Relaxed structures from a DFT study of the etch step (*Ge)2(*GeH)SiF + HF(g) → (*Ge)2SiF2 + *GeH2 (HF breaking the Si-Ge dimer bond) on Si0.5Ge0.5(100)-(2×1), with one H on each dimer atom

They can include metastable forms and reference structures, such as a clean host or a free molecule. Learned potentials proposed many of the starting structures, and made any amorphous part.

A slab (FGe28H23Si28), relaxed in r2SCAN+rVV10 with the first 32 atoms held:
80
Lattice="11.0667 0 0 0 11.0667 0 0 0 25" pbc="T T F"
H 3.598 0.842 6.015
H 9.121 0.841 6.005
H 4.704 1.916 6.021
H 10.257 1.954 6.036
H 0.807 3.582 6.037
H 6.372 3.599 6.016
H 1.93 4.685 6.029
H 7.483 4.721 6.046
H 9.133 6.326 6.044
H 3.584 6.371 6
H 4.724 7.489 6.036
H 10.237 7.505 6.044
H 0.831 9.102 6.049
H 6.342 9.119 6.042
H 1.928 10.234 6.016
H 7.467 10.225 6.018
Ge 2.767 0 6.959
Ge 8.3 0 6.959
Si 0 2.767 6.959
Ge 5.533 2.767 6.959
Ge 2.767 5.533 6.959
Si 8.3 5.533 6.959
Si 0 8.3 6.959
Si 5.533 8.3 6.959
Si 1.383 1.383 8.343
Ge 6.917 1.383 8.343
Si 4.15 4.15 8.343
Ge 9.683 4.15 8.343
Si 1.383 6.917 8.343
Si 6.917 6.917 8.343
Ge 4.15 9.683 8.343
Ge 9.683 9.683 8.343
Si 2.724 2.807 9.675
Si 0.05 5.513 9.703
Ge 5.536 5.533 9.72
Ge 2.753 8.278 9.741
Si 8.257 8.305 9.689
Si 5.549 11.047 9.714
Ge 11.065 0.043 9.761
Ge 8.333 2.741 9.786
Ge 4.117 1.384 10.985
Ge 9.663 6.9 10.984
Si 1.367 4.128 11.135
Si 6.936 4.164 11.061
Si 1.394 9.697 11.059
Si 9.715 1.397 11.226
Ge 4.165 6.92 11.218
Ge 6.905 9.668 11.171
Ge 5.535 2.776 12.363
Si 8.28 5.548 12.36
Ge 11.046 8.321 12.367
Si 2.767 11.057 12.355
Si 0.036 2.761 12.576
Ge 2.733 5.492 12.61
Si 5.533 8.308 12.641
Ge 8.339 11.064 12.636
Si 1.458 1.288 13.821
Si 6.984 6.843 13.845
Si 4.08 9.78 13.838
Ge 6.827 1.442 13.932
Ge 4.226 4.077 13.944
Ge 9.632 4.23 13.85
Ge 1.299 6.987 13.929
Si 9.776 9.613 13.913
Si 4.993 0.461 15.11
Ge 3.256 2.182 15.145
Si 6.062 5.08 15.114
Si 10.516 6.062 15.108
Ge 8.787 7.794 15.119
Ge 2.265 8.884 15.126
Si 0.506 10.595 15.073
Ge 7.772 3.328 15.163
H 5.344 0.047 16.5
H 5.716 5.491 16.506
H 0.163 11.007 16.465
H 2.829 2.525 16.58
H 8.182 2.984 16.603
F 10.875 5.634 16.619
H 8.379 8.146 16.557
H 2.663 8.539 16.568

A slab (F2Ge28H24Si28), relaxed in r2SCAN+rVV10 with the first 32 atoms held:
82
Lattice="11.0667 0 0 0 11.0667 0 0 0 25" pbc="T T F"
H 3.598 0.842 6.015
H 9.121 0.841 6.005
H 4.704 1.916 6.021
H 10.257 1.954 6.036
H 0.807 3.582 6.037
H 6.372 3.599 6.016
H 1.93 4.685 6.029
H 7.483 4.721 6.046
H 9.133 6.326 6.044
H 3.584 6.371 6
H 4.724 7.489 6.036
H 10.237 7.505 6.044
H 0.831 9.102 6.049
H 6.342 9.119 6.042
H 1.928 10.234 6.016
H 7.467 10.225 6.018
Ge 2.767 0 6.959
Ge 8.3 0 6.959
Si 0 2.767 6.959
Ge 5.533 2.767 6.959
Ge 2.767 5.533 6.959
Si 8.3 5.533 6.959
Si 0 8.3 6.959
Si 5.533 8.3 6.959
Si 1.383 1.383 8.343
Ge 6.917 1.383 8.343
Si 4.15 4.15 8.343
Ge 9.683 4.15 8.343
Si 1.383 6.917 8.343
Si 6.917 6.917 8.343
Ge 4.15 9.683 8.343
Ge 9.683 9.683 8.343
Si 2.725 2.807 9.675
Si 0.051 5.511 9.702
Ge 5.537 5.532 9.721
Ge 2.754 8.278 9.74
Si 8.256 8.305 9.689
Si 5.549 11.048 9.715
Ge 11.064 0.044 9.761
Ge 8.333 2.742 9.786
Ge 4.119 1.386 10.986
Ge 9.663 6.898 10.983
Si 1.367 4.127 11.136
Si 6.935 4.162 11.063
Si 1.397 9.699 11.056
Si 9.712 1.397 11.227
Ge 4.164 6.92 11.217
Ge 6.907 9.671 11.171
Ge 5.541 2.77 12.369
Si 8.28 5.547 12.362
Ge 11.05 8.32 12.361
Si 2.766 11.059 12.355
Ge 8.335 0.002 12.64
Si 0.035 2.76 12.577
Ge 2.736 5.489 12.609
Si 5.531 8.313 12.638
Si 1.457 1.288 13.822
Si 6.972 6.839 13.841
Si 4.08 9.784 13.837
Ge 6.827 1.439 13.949
Ge 4.228 4.074 13.943
Ge 9.627 4.224 13.855
Ge 1.305 6.989 13.925
Si 9.787 9.623 13.9
Si 4.988 0.462 15.12
Ge 3.253 2.182 15.144
Si 6.063 5.075 15.118
Si 10.53 6.051 15.104
Ge 8.8 7.785 15.08
Ge 2.268 8.885 15.124
Si 0.51 10.594 15.077
Ge 7.773 3.322 15.176
H 5.317 0.044 16.512
H 5.713 5.497 16.506
H 8.395 8.156 16.535
H 0.165 10.999 16.469
H 2.821 2.531 16.576
H 8.187 2.985 16.614
F 10.877 5.644 16.622
H 2.668 8.535 16.565
H 8.282 9.963 16.632
F 8.197 10.889 16.576

A slab (F2Ge28H24Si28), relaxed in r2SCAN+rVV10 with the first 32 atoms held:
82
Lattice="11.0667 0 0 0 11.0667 0 0 0 25" pbc="T T F"
H 3.598 0.842 6.015
H 9.121 0.841 6.005
H 4.704 1.916 6.021
H 10.257 1.954 6.036
H 0.807 3.582 6.037
H 6.372 3.599 6.016
H 1.93 4.685 6.029
H 7.483 4.721 6.046
H 9.133 6.326 6.044
H 3.584 6.371 6
H 4.724 7.489 6.036
H 10.237 7.505 6.044
H 0.831 9.102 6.049
H 6.342 9.119 6.042
H 1.928 10.234 6.016
H 7.467 10.225 6.018
Ge 2.767 0 6.959
Ge 8.3 0 6.959
Si 0 2.767 6.959
Ge 5.533 2.767 6.959
Ge 2.767 5.533 6.959
Si 8.3 5.533 6.959
Si 0 8.3 6.959
Si 5.533 8.3 6.959
Si 1.383 1.383 8.343
Ge 6.917 1.383 8.343
Si 4.15 4.15 8.343
Ge 9.683 4.15 8.343
Si 1.383 6.917 8.343
Si 6.917 6.917 8.343
Ge 4.15 9.683 8.343
Ge 9.683 9.683 8.343
Si 2.724 2.807 9.675
Si 0.05 5.513 9.704
Ge 5.536 5.533 9.72
Ge 2.752 8.278 9.741
Si 8.258 8.304 9.689
Si 5.55 11.048 9.715
Ge 11.065 0.043 9.76
Ge 8.334 2.74 9.786
Ge 4.117 1.384 10.985
Ge 9.666 6.901 10.988
Si 1.366 4.127 11.136
Si 6.937 4.163 11.059
Si 1.395 9.699 11.059
Si 9.715 1.396 11.227
Ge 4.163 6.92 11.216
Ge 6.908 9.669 11.172
Ge 5.535 2.776 12.362
Si 8.279 5.548 12.359
Ge 11.046 8.328 12.371
Si 2.766 11.058 12.355
Si 0.04 2.756 12.578
Ge 2.733 5.492 12.61
Si 5.531 8.31 12.636
Ge 8.343 11.063 12.64
Si 1.455 1.279 13.827
Si 6.979 6.844 13.838
Si 4.077 9.777 13.834
Ge 6.826 1.441 13.932
Ge 4.224 4.075 13.944
Ge 9.627 4.219 13.85
Ge 1.307 6.996 13.93
Si 9.781 9.619 13.924
Si 4.992 0.458 15.108
Ge 3.255 2.179 15.144
Si 6.058 5.084 15.111
Si 10.502 6.073 15.07
Ge 8.773 7.801 15.114
Ge 2.273 8.886 15.141
Si 0.511 10.591 15.096
Ge 7.764 3.328 15.165
H 5.344 0.043 16.498
H 5.714 5.497 16.503
H 0.169 11.017 16.482
H 2.831 2.526 16.579
H 8.179 2.987 16.605
F 10.863 5.679 16.622
H 8.367 8.124 16.556
H 2.705 8.533 16.567
H 0.038 7.181 17.524
F 0.091 8.107 17.623

A slab (F2Ge28H24Si28), relaxed in r2SCAN+rVV10 with the first 32 atoms held:
82
Lattice="11.0667 0 0 0 11.0667 0 0 0 25" pbc="T T F"
H 3.598 0.842 6.015
H 9.121 0.841 6.005
H 4.704 1.916 6.021
H 10.257 1.954 6.036
H 0.807 3.582 6.037
H 6.372 3.599 6.016
H 1.93 4.685 6.029
H 7.483 4.721 6.046
H 9.133 6.326 6.044
H 3.584 6.371 6
H 4.724 7.489 6.036
H 10.237 7.505 6.044
H 0.831 9.102 6.049
H 6.342 9.119 6.042
H 1.928 10.234 6.016
H 7.467 10.225 6.018
Ge 2.767 0 6.959
Ge 8.3 0 6.959
Si 0 2.767 6.959
Ge 5.533 2.767 6.959
Ge 2.767 5.533 6.959
Si 8.3 5.533 6.959
Si 0 8.3 6.959
Si 5.533 8.3 6.959
Si 1.383 1.383 8.343
Ge 6.917 1.383 8.343
Si 4.15 4.15 8.343
Ge 9.683 4.15 8.343
Si 1.383 6.917 8.343
Si 6.917 6.917 8.343
Ge 4.15 9.683 8.343
Ge 9.683 9.683 8.343
Si 2.723 2.807 9.674
Si 0.049 5.512 9.702
Ge 5.537 5.533 9.722
Ge 2.754 8.278 9.741
Si 8.257 8.303 9.688
Si 5.549 11.046 9.714
Ge 11.065 0.044 9.761
Ge 8.333 2.742 9.787
Ge 4.115 1.383 10.981
Ge 9.663 6.899 10.985
Si 1.365 4.128 11.135
Si 6.939 4.167 11.065
Si 1.395 9.698 11.057
Si 9.716 1.4 11.228
Ge 4.166 6.92 11.219
Ge 6.905 9.666 11.17
Ge 5.534 2.774 12.358
Si 8.285 5.549 12.369
Ge 11.046 8.323 12.363
Si 2.767 11.057 12.355
Si 0.035 2.765 12.582
Ge 2.727 5.497 12.607
Si 5.535 8.307 12.644
Ge 8.34 11.061 12.631
Si 1.457 1.286 13.821
Si 4.077 9.777 13.838
Ge 6.825 1.435 13.923
Ge 4.211 4.068 13.936
Ge 9.636 4.235 13.867
Si 6.994 6.852 13.854
Ge 1.289 6.987 13.927
Si 9.775 9.611 13.908
Si 4.994 0.458 15.108
Ge 3.254 2.175 15.147
Si 6.064 5.061 15.08
Si 10.52 6.064 15.133
Ge 8.794 7.804 15.138
Ge 2.261 8.881 15.123
Si 0.503 10.593 15.07
Ge 7.776 3.309 15.16
H 5.349 0.046 16.498
H 5.704 5.466 16.485
H 0.159 11.006 16.462
H 2.831 2.527 16.58
H 8.158 2.96 16.603
F 10.941 5.638 16.623
H 8.377 8.204 16.556
H 2.661 8.537 16.566
H 7.216 5.597 17.468
F 8.121 5.665 17.668
